Relaxed structures: Ti3Lu on amorphous HfO2

The learned potential PET-MAD made the oxide and the electrode by melting and quenching. DFT then relaxed the atoms toward forces of 0.1 eV/Å.

A periodic stack of oxide and electrode (Hf42Lu15O84Ti44), relaxed in r2SCAN:
185
Lattice="10.5 0 0 0 10.5 0 0 0 25.7509" pbc="T T T"
O 9.68 10.486 0.119
O 3.911 3.59 0.224
O 1.697 5.891 0.225
Hf 3.061 1.715 0.524
Hf 6.29 2.983 0.561
Hf 5.686 10.286 0.64
O 8.22 3.563 0.681
Hf 5.882 6.952 0.821
O 1.322 8.433 0.83
O 4.362 8.699 0.851
O 7.222 8.889 0.96
O 9.866 5.631 1.119
O 4.008 6.213 1.103
O 4.902 1.535 1.531
Hf 0.114 3.653 1.623
O 7.403 6.053 1.81
Hf 0.308 10.064 1.775
O 2.292 0.288 1.868
O 2.065 2.853 1.868
O 10.218 1.651 2.105
Hf 0.586 6.895 2.127
Hf 3.442 4.572 2.209
O 5.544 3.901 2.297
O 9.64 8.453 2.353
O 1.458 5.044 2.644
O 5.974 10.135 2.713
O 5.689 7.604 2.922
Hf 7.6 8.83 3.041
Hf 4.08 8.979 3.036
O 7.41 2.337 3.146
O 9.319 4.061 3.241
Hf 7.304 4.481 3.243
O 2.347 7.849 3.153
Hf 2.082 1.468 3.688
Hf 5.433 1.895 3.673
O 3.54 3.012 3.83
O 0.567 0.006 3.888
O 3.9 0.355 3.874
O 3.972 5.652 3.925
O 8.404 10.386 3.908
Hf 9.242 1.747 4.022
O 0.252 6.555 4.228
O 0.667 2.716 4.393
O 7.469 5.854 4.665
O 5.92 3.72 4.836
Hf 2.311 6.837 4.948
Hf 10.406 4.584 4.956
Hf 5.571 6.83 5.027
O 7.162 8.332 4.994
O 4.284 8.461 4.997
O 6.265 0.852 5.288
Hf 3.857 3.989 5.635
O 1.808 4.938 5.63
O 2.343 0.748 5.748
O 8.871 3.038 5.68
Hf 0.576 10.034 5.929
Hf 4.37 0.164 6.032
O 9.555 8.685 6.125
Hf 7.846 10.133 6.082
O 1.761 8.259 6.22
O 4.019 6.058 6.264
Hf 8.476 6.966 6.257
Lu 6.683 2.679 6.595
O 9.827 5.5 6.689
O 6.439 6.751 6.921
O 2.744 3.158 7.121
Ti 9.536 1.833 7.28
O 6.043 10.172 7.508
Ti 2.079 1.371 7.711
Lu 1.183 4.478 7.845
Lu 4.8 5.847 8.269
Lu 2.271 8.357 8.315
Ti 9.374 8.87 8.297
Lu 6.635 8.257 8.529
Ti 4.112 2.883 8.758
Ti 4.585 0.044 8.863
Ti 7.588 0.653 8.852
Ti 6.867 3.83 9.521
Ti 10.488 0.234 9.565
Lu 9.293 5.964 9.859
Ti 1.538 2.494 10.181
Ti 9.205 2.611 10.24
Ti 2.504 5.63 10.297
Ti 4.219 7.949 10.475
Ti 5.76 1.866 10.84
Ti 8.281 9.209 10.777
Ti 2.799 10.464 10.785
Ti 4.905 4.464 11.049
Ti 6.649 6.673 11.426
Lu 0.839 8.05 11.498
Ti 5.52 9.903 11.547
Ti 0.975 4.742 11.919
Ti 3.111 2.538 12.052
Ti 0.635 0.594 12.24
Ti 8.032 0.991 12.238
Ti 7.498 3.889 12.212
Ti 9.14 6.165 12.978
Lu 3.654 6.726 13.095
Ti 8.909 8.951 13.32
Ti 2.899 9.846 13.355
Ti 5.25 1.292 13.497
Lu 10 2.833 13.599
Ti 6.186 8.461 13.688
Ti 4.774 3.893 13.89
Ti 6.721 5.814 14.126
Ti 2.662 1.957 14.594
Ti 0.212 7.546 14.621
Ti 1.621 4.918 14.723
Ti 7.249 3.121 14.978
Ti 0.611 10.43 15.022
Lu 7.775 0.204 15.44
Ti 4.599 9.982 15.398
Ti 9.178 5.047 15.596
Ti 7.81 7.554 15.762
Ti 5.049 6.946 15.851
Lu 2.452 8.073 16.103
Ti 5.154 1.876 16.208
Ti 0.79 2.778 16.284
Ti 3.615 4.195 16.313
Ti 6.575 4.988 16.784
Ti 2.485 0.672 17.06
Lu 10.045 8.792 17.523
Lu 0.829 5.392 17.572
Lu 8.512 2.892 17.892
Lu 5.912 9.205 17.906
O 7.109 4.484 18.815
O 2.452 0.921 18.976
O 10.098 7.118 18.957
Hf 8.068 6.431 19.173
Hf 1.062 2.454 19.252
O 7.292 8.291 19.387
O 1.488 4.45 19.622
O 9.646 2.158 19.83
O 5.301 10.202 19.785
O 4.44 3.078 20.284
Hf 3.845 0.995 20.414
Hf 0.745 6.23 20.52
Hf 6.111 4.245 20.593
O 9.296 5.547 20.689
O 6.76 6.114 20.915
O 8.891 10.033 20.854
O 2.819 6.231 20.984
Hf 6.758 9.33 20.993
O 2.13 2.26 21.142
O 7.617 3.257 21.388
O 2.925 9.842 21.447
Hf 8.695 1.448 21.503
Hf 2.877 4.127 21.454
O 0.912 7.953 21.59
O 6.772 0.757 21.766
O 5.188 8.16 21.877
Hf 3.119 7.89 22.123
O 4.823 4.813 22.212
O 0.795 4.852 22.152
Hf 9.068 4.526 22.388
Hf 9.98 9.109 22.364
O 4.303 1.239 22.466
O 7.862 8.288 22.476
O 0.609 0.249 22.859
O 9.632 2.645 22.917
Hf 6.474 6.9 22.977
Hf 2.706 0.295 23.296
O 7.422 5.146 23.389
O 8.655 0.326 23.498
O 2.811 3.85 23.529
Hf 5.975 1.022 23.633
O 2.368 6.599 23.672
O 2.944 8.964 23.943
O 9.757 5.389 24.121
O 9.862 8.362 24.147
O 5.858 2.954 24.225
Hf 4.652 4.591 24.234
Hf 1.218 4.979 24.252
O 6.255 9.618 24.335
O 4.89 6.712 24.371
Hf 10.256 1.388 24.458
O 4.266 0.669 24.925
O 1.709 1.099 24.919
Hf 8.246 9.215 24.875
O 7.418 7.209 24.959
O 0.364 3.258 25.367
Hf 2.842 7.509 25.502
O 6.967 1.156 25.625
Hf 8.3 5.412 25.575
O 6.164 4.993 25.69

A periodic stack of oxide and electrode (Hf42Lu15O84Ti44), relaxed in r2SCAN:
185
Lattice="10.5 0 0 0 10.5 0 0 0 24.6382" pbc="T T T"
O 4.8 9.569 0.02
Hf 1.202 0.187 0.259
O 0.038 1.854 0.339
Hf 0.732 3.824 0.266
O 9.127 7.071 0.319
O 7.459 9.111 0.366
O 8.129 1.282 0.461
Hf 7.105 3.47 0.492
O 6.879 5.516 0.718
Hf 4.762 5.808 0.666
O 3.059 7.37 0.677
Hf 0.961 7.043 0.894
O 5.621 1.699 1.011
Hf 3.743 2.828 1.033
Hf 7.535 7.387 1.529
O 5.52 7.395 1.746
O 2.46 9.95 1.698
O 1.927 3.178 1.926
Hf 4.135 8.902 1.926
O 9.938 3.605 1.951
Hf 9.286 1.64 2.112
O 4.297 4.59 2.127
O 0.277 0.324 2.205
O 0.628 5.711 2.439
O 7.441 3.033 2.458
O 0.402 8.131 2.532
O 5.141 10.167 3.043
O 7.852 0.497 3.056
Hf 6.038 1.568 3.148
O 4.136 2.309 3.06
O 8.377 8.267 3.118
Hf 0.764 3.817 3.51
O 7.852 5.838 3.497
Hf 1.332 9.635 3.547
O 3.247 8.418 3.717
Hf 9.872 6.899 3.878
O 9.544 2.468 4.062
Hf 4.195 4.123 4.161
O 4.697 6.15 4.268
Hf 8.124 3.955 4.425
O 6.095 3.346 4.514
O 2.311 4.939 4.534
Hf 7.983 9.719 4.584
O 10.14 10.109 4.707
O 10.031 4.988 4.803
O 2.573 0.144 4.9
O 6.191 0.692 5.045
O 1.009 7.75 4.971
Hf 6.478 6.581 5.095
Hf 4.494 9.834 5.098
Hf 2.9 6.852 5.216
O 6.345 8.61 5.201
O 1.156 2.588 5.273
O 8.777 7.588 5.606
O 3.838 3.036 5.897
Hf 9.774 1.492 5.999
O 7.98 2.565 6.132
O 7.554 5.121 6.063
O 3.928 8.268 6.255
Hf 5.789 2.293 6.486
Hf 2.467 1.571 6.577
Lu 10.398 8.839 6.618
O 8.46 10.168 6.58
Lu 0.845 4.397 6.675
O 4.338 0.578 6.764
O 0.742 0.428 7.195
Ti 7.261 8.252 7.312
Ti 8.79 6.214 7.371
Ti 3.842 4.487 7.543
Ti 6.203 5.383 7.712
Ti 4.508 7.568 7.99
Ti 8.309 3.225 8.115
Ti 0.173 2.083 8.651
Lu 8.123 0.185 8.761
Lu 1.768 6.883 8.822
Lu 4.625 0.234 8.887
Ti 5.739 3.171 9.212
Ti 1.125 10.015 9.19
Ti 10.225 4.975 9.46
Ti 9.584 7.893 9.604
Lu 2.474 3.255 9.686
Ti 6.723 8.097 9.843
Ti 7.627 5.383 9.889
Lu 4.602 5.708 10.64
Ti 3.297 8.587 10.847
Ti 7.62 2.297 10.937
Ti 10.119 1.099 11.052
Ti 2.254 0.694 11.296
Ti 5.536 9.858 11.54
Ti 8.275 9.533 11.631
Ti 9.47 4.058 11.841
Ti 0.657 9.088 11.826
Lu 4.659 2.34 12.043
Ti 8.926 6.749 12.001
Lu 1.446 6.191 12.127
Ti 1.5 3.186 12.647
Ti 6.92 4.62 12.678
Ti 6.494 7.523 12.677
Ti 3.666 10.069 13.408
Ti 0.426 0.638 13.59
Ti 8.382 2.359 13.62
Ti 3.924 7.23 13.57
Ti 6.431 0.404 13.667
Ti 4.022 4.548 13.885
Ti 9.137 5.158 14.315
Ti 1.605 8.709 14.479
Lu 9.034 8.853 14.549
Ti 2.632 2.147 14.57
Ti 5.889 2.839 14.74
Ti 1.673 4.976 14.894
Ti 5.904 8.789 14.924
Ti 10.382 2.844 15.248
Ti 6.467 6.173 15.233
Ti 7.739 0.954 15.896
Ti 1.049 0.518 16.348
Lu 4.218 0.283 16.39
Ti 7.89 3.687 16.415
Lu 3.597 7.36 16.627
Lu 10.386 6.646 16.715
Lu 3.667 3.719 16.928
Ti 0.528 3.86 17.548
O 4.502 9.085 17.73
O 1.743 7.401 17.809
Ti 9.531 1.607 17.93
Lu 7.195 8.661 17.899
O 4.363 1.851 18.053
O 3.962 5.585 18.115
O 7.053 3.794 18.303
Hf 6.002 5.657 18.291
O 9.419 7.889 18.257
Hf 6.427 1.702 18.379
Hf 0.751 9.121 18.518
O 2.167 3.536 18.756
Hf 2.488 1.517 18.93
Hf 2.03 5.767 19.046
O 9.86 3.305 19.153
O 8.233 1.443 19.396
O 5.539 7.381 19.457
O 6.341 10.244 19.453
Hf 4.495 9.271 19.751
O 7.498 5.807 19.852
O 2.362 9.146 19.969
Hf 9.312 6.965 20.124
O 0.819 7.189 20.125
Hf 8.044 3.76 20.212
O 7.806 8.337 20.344
O 10.156 9.65 20.335
O 3.855 0.655 20.379
O 6.289 2.716 20.473
Hf 8.184 10.291 20.58
O 1.567 1.702 20.811
Hf 0.512 3.414 20.917
O 1.855 4.943 20.98
O 9.563 5.121 21.265
O 4.778 5.201 21.31
Hf 6.184 6.715 21.421
O 9.125 2.477 21.458
Hf 1.137 8.661 21.58
O 4.986 8.527 21.697
Hf 3.11 1.261 22.198
O 3.545 3.213 22.23
Hf 5.614 3.277 22.212
O 7.168 4.739 22.184
O 9.899 7.662 22.206
O 2.364 7.239 22.447
Hf 3.101 5.234 22.493
O 7.793 10.335 22.59
O 5.046 1.135 22.773
O 0.591 3.131 22.945
O 7.572 7.227 22.853
O 2.416 9.859 22.857
O 10.233 0.056 23.207
Hf 8.921 5.696 23.169
Hf 9.237 1.879 23.326
O 7.091 2.346 23.339
Hf 3.846 8.378 23.318
O 4.744 6.529 23.385
Hf 9.016 8.828 23.677
O 0.419 5.666 24.084
Hf 6.375 0.405 24.157
O 8.921 3.91 24.221
O 2.682 1.561 24.384
O 5.207 3.884 24.372
O 2.789 4.586 24.503
O 0.493 8.748 24.554

A periodic stack of oxide and electrode (Hf42Lu15O84Ti44), relaxed in r2SCAN:
185
Lattice="10.5 0 0 0 10.5 0 0 0 24.7839" pbc="T T T"
Hf 5.719 1.83 0.038
Hf 8.438 4.783 0.044
Hf 0.512 1.825 0.17
Hf 8.802 9.207 0.339
Hf 5.636 6.75 0.441
O 2.028 0.46 0.661
O 4.628 0.229 0.768
O 6.959 8.533 0.873
O 1.513 5.569 1.01
O 1.815 8.18 0.966
O 9.809 7.583 1.07
O 7.13 0.92 1.244
O 2.012 3.063 1.31
O 7.016 5.514 1.431
O 4.657 2.835 1.533
O 4.011 5.515 1.541
O 4.337 8.088 1.468
O 9.38 4.782 1.824
O 10.169 2.248 1.939
Hf 3.185 1.347 2.163
O 9.314 9.841 2.2
Hf 2.685 6.932 2.262
Hf 5.852 9.662 2.332
Hf 0.641 4.182 2.613
Hf 8.485 1.324 2.728
Hf 4.538 4.213 3.043
Hf 10.25 8.054 3.087
O 4.004 10.255 3.102
Hf 7.953 5.001 3.414
O 1.025 6.347 3.413
O 7.402 2.962 3.533
O 6.871 0.33 3.73
O 1.881 1.441 3.714
O 5.895 5.416 3.737
O 1.593 8.956 3.655
O 2.607 4.362 3.762
O 8.889 6.758 3.81
O 5.714 8.375 3.82
O 4.331 2.435 4.017
O 3.558 7.094 4.087
O 9.99 3.911 4.252
O 9.461 1.007 4.457
Hf 3.672 9.118 4.813
O 9.786 8.899 4.904
Hf 0.745 10.483 4.882
Hf 6.025 1.712 5.03
Hf 5.815 6.921 5.245
Hf 2.55 2.695 5.31
Hf 2.191 6.052 5.35
O 7.49 5.618 5.538
O 4.745 0.343 5.603
O 7.338 8.275 5.931
Hf 9.504 2.579 5.958
O 0.932 1.764 6.106
O 4.209 5.762 6.137
Hf 8.955 7.016 6.07
O 2.277 9.915 6.139
O 0.482 6.677 6.238
Hf 8.567 10.109 6.16
O 7.699 1.585 6.257
O 5.869 3.391 6.277
O 1.808 4.294 6.332
O 4.778 8.406 6.45
O 3.402 2.244 7.134
Ti 4.306 4.023 7.085
Lu 7.348 4.565 7.487
Lu 3.967 0.02 7.644
Lu 1.195 8.314 7.602
Ti 3.967 7.07 7.738
Ti 0.184 0.775 7.79
Ti 6.573 8.581 7.81
Lu 0.328 5.003 7.865
Lu 7.344 1.3 8.577
Ti 9.057 9.308 8.952
Lu 2.394 2.713 9.085
Ti 8.647 6.496 9.336
Ti 4.98 4.265 9.673
Ti 5.862 6.821 9.662
Ti 9.981 2.559 9.806
Ti 3.159 8.652 9.923
Ti 2.668 5.896 10.015
Ti 5.629 9.744 10.309
Ti 0.84 0.022 10.38
Ti 7.703 3.688 10.498
Ti 0.126 7.792 10.819
Ti 3.451 0.802 11.037
Ti 10.497 5.065 11.038
Ti 7.737 8.253 11.146
Ti 5.542 2.206 11.471
Lu 8.262 0.695 11.777
Ti 2.336 3.811 11.892
Ti 7.232 5.668 11.902
Ti 4.915 7.644 12.062
Ti 4.672 4.834 12.333
Ti 2.572 9.408 12.43
Ti 2.055 6.623 12.54
Ti 1.042 1.506 12.707
Ti 9.284 3.316 12.746
Ti 5.251 10.311 13.153
Ti 10.313 9.437 13.266
Lu 9.547 6.447 13.63
Ti 6.593 3.407 13.694
Ti 7.551 8.888 13.841
Lu 3.671 2.372 14.231
Ti 3.721 8.111 14.372
Ti 0.918 3.911 14.481
Ti 9.811 1.321 14.722
Ti 3.349 5.403 14.686
Lu 6.226 6.318 14.751
Ti 7.185 0.876 14.857
Ti 1.607 10.171 15.083
Ti 8.591 3.9 15.262
Ti 9.472 9.067 15.926
Lu 1.12 6.892 15.985
Lu 4.393 0.201 16.4
Ti 1.369 1.934 16.639
Ti 8.556 6.415 16.702
Ti 6.85 8.983 16.685
Lu 5.865 3.871 16.936
Ti 2.466 4.342 17.001
Lu 4.107 7.447 17.113
Ti 10.166 4.114 17.349
Lu 8.78 1.257 17.503
O 10.385 7.905 17.631
Hf 1.14 9.588 18.099
O 3.129 9.175 18.284
O 4.792 1.15 18.513
O 1.307 1.156 18.618
O 3.836 4.05 18.606
O 8.913 5.555 18.62
O 6.721 8.861 18.908
O 9.626 2.798 19.018
O 6.764 3.719 18.983
O 5.014 6.839 19.04
Hf 3.027 2.176 19.088
Hf 7.108 6.87 19.084
O 7.557 0.98 19.168
O 9.849 10.322 19.245
Hf 0.213 6.661 19.308
Hf 4.757 9.642 19.338
Hf 3.586 5.623 19.779
Hf 6.079 2.051 19.951
Hf 8.501 4.131 20.106
O 1.203 8.382 20.08
O 8.838 7.771 20.184
Hf 8.095 9.778 20.232
O 3.154 0.359 20.383
Hf 0.043 1.453 20.408
O 1.724 5.687 20.535
O 6.011 0.096 20.806
O 1.73 2.88 20.761
O 4.343 2.511 20.887
O 9.826 5.588 21.035
O 7.203 5.676 21.045
O 4.233 8.618 21.108
O 4.484 5.134 21.414
O 8.923 0.627 21.536
O 7.115 3.005 21.544
Hf 2.279 9.293 21.468
O 9.729 3.057 21.641
O 1.203 0.529 21.917
Hf 0.838 4.458 21.945
O 7.312 8.611 22.028
Hf 2.994 1.759 22.185
Hf 8.575 6.963 22.17
Hf 6.005 4.668 22.485
Hf 5.582 9.515 22.49
Hf 8.377 1.894 22.99
O 3.68 10.474 23.013
O 1.95 5.519 23.311
O 1.978 8.38 23.28
O 6.62 0.702 23.358
O 1.641 2.938 23.448
O 9.64 8.206 23.435
O 4.195 2.735 23.647
O 9.815 5.644 23.557
O 7.196 6.119 23.612
O 4.886 8.207 23.854
O 4.78 5.301 24.047
O 6.989 3.379 24.121
O 9.515 0.524 24.331
O 9.494 3.09 24.266
Hf 0.737 7.051 24.332
Hf 2.992 4.338 24.6
Hf 3.256 9.278 24.756
